Relaxed structures from a DFT study of gaseous Hf(MeCp)2Me(OMe); name: methoxo(methyl)bis(methylcyclopentadienyl)hafnium

They can include metastable forms and fragments. An ion may have rearranged or come apart. Learned potentials proposed many of the starting structures.

The neutral form of Hf(MeCp)2Me(OMe) (14 C, 20 H, 1 Hf and 1 O atoms, singlet), relaxed in ωB97X-D3(BJ):
36
pbc="F F F"
Hf -0.135 0.03 -0.58
C 2.304 -0.573 -0.482
C 1.63 -1.511 0.339
C 1.776 -1.651 1.83
C 0.815 -2.304 -0.516
C 0.984 -1.854 -1.846
C 1.898 -0.772 -1.827
H 3.01 0.179 -0.129
H 0.844 -2.005 2.292
H 2.042 -0.689 2.294
H 2.571 -2.373 2.079
H 0.151 -3.107 -0.193
H 0.485 -2.253 -2.726
H 2.231 -0.199 -2.693
C 0.852 2.096 0.428
C -0.524 2.15 0.774
C -1.099 2.051 2.158
C -1.252 2.296 -0.429
C -0.331 2.381 -1.511
C 0.97 2.27 -0.982
H 1.675 1.99 1.136
H -0.447 1.458 2.817
H -2.085 1.568 2.135
H -1.212 3.053 2.603
H -2.339 2.316 -0.511
H -0.591 2.494 -2.563
H 1.899 2.293 -1.55
C -1.493 -0.298 -2.364
H -1.829 -1.35 -2.402
H -1.021 -0.076 -3.338
H -2.399 0.327 -2.292
C -1.888 -1.614 1.632
O -1.342 -0.662 0.783
H -1.406 -2.604 1.512
H -2.967 -1.743 1.43
H -1.777 -1.311 2.691

The cation of Hf(MeCp)2Me(OMe) (14 C, 20 H, 1 Hf and 1 O atoms, charge +1, doublet), relaxed in ωB97X-D3(BJ):
36
pbc="F F F"
Hf 0.007 0.125 -0.475
C 2.332 -0.655 -0.457
C 1.565 -1.696 0.141
C 1.665 -2.165 1.566
C 0.719 -2.224 -0.87
C 0.971 -1.524 -2.08
C 1.972 -0.554 -1.829
H 3.097 -0.066 0.05
H 0.733 -2.64 1.9
H 1.898 -1.335 2.25
H 2.473 -2.907 1.659
H -0.003 -3.03 -0.733
H 0.505 -1.723 -3.046
H 2.406 0.126 -2.561
C 0.968 2.035 0.71
C -0.436 2.134 0.946
C -1.128 2.001 2.27
C -1.05 2.367 -0.304
C -0.029 2.48 -1.303
C 1.215 2.308 -0.669
H 1.727 1.878 1.478
H -0.579 1.329 2.945
H -2.148 1.612 2.147
H -1.193 2.987 2.757
H -2.123 2.489 -0.462
H -0.183 2.705 -2.36
H 2.193 2.349 -1.147
C -1.864 -0.142 -2.357
H -1.992 -1.228 -2.379
H -1.275 0.335 -3.149
H -2.599 0.453 -1.81
C -1.99 -1.601 1.462
O -1.3 -0.658 0.684
H -3.075 -1.51 1.287
H -1.796 -1.424 2.532
H -1.679 -2.629 1.209

The anion of Hf(MeCp)2Me(OMe) (14 C, 20 H, 1 Hf and 1 O atoms, charge -1, doublet), relaxed in ωB97X-D3(BJ):
36
pbc="F F F"
Hf 0.158 -0.425 -0.16
C -0.28 -0.059 -2.605
C 0.541 1.05 -2.258
C 0.119 2.491 -2.286
C 1.791 0.552 -1.842
C 1.786 -0.878 -1.939
C 0.499 -1.251 -2.434
H -1.302 0.002 -2.979
H -0.027 2.84 -3.323
H 0.879 3.132 -1.813
H -0.82 2.619 -1.727
H 2.613 1.162 -1.467
H 2.631 -1.538 -1.746
H 0.188 -2.259 -2.702
C -0.164 -1.926 1.881
C -1.412 -1.31 1.664
C -2.105 -0.351 2.588
C -1.885 -1.72 0.381
C -0.916 -2.619 -0.173
C 0.165 -2.737 0.754
H 0.471 -1.759 2.75
H -1.431 -0.036 3.4
H -2.409 0.551 2.035
H -2.999 -0.811 3.046
H -2.841 -1.437 -0.064
H -1.025 -3.169 -1.106
H 1.055 -3.356 0.646
C 1.902 0.204 1.28
H 2.659 -0.596 1.409
H 2.444 1.102 0.928
H 1.526 0.454 2.291
C -0.351 2.431 1.126
O -0.799 1.349 0.391
H -1.052 3.293 1.039
H -0.256 2.208 2.213
H 0.648 2.798 0.802
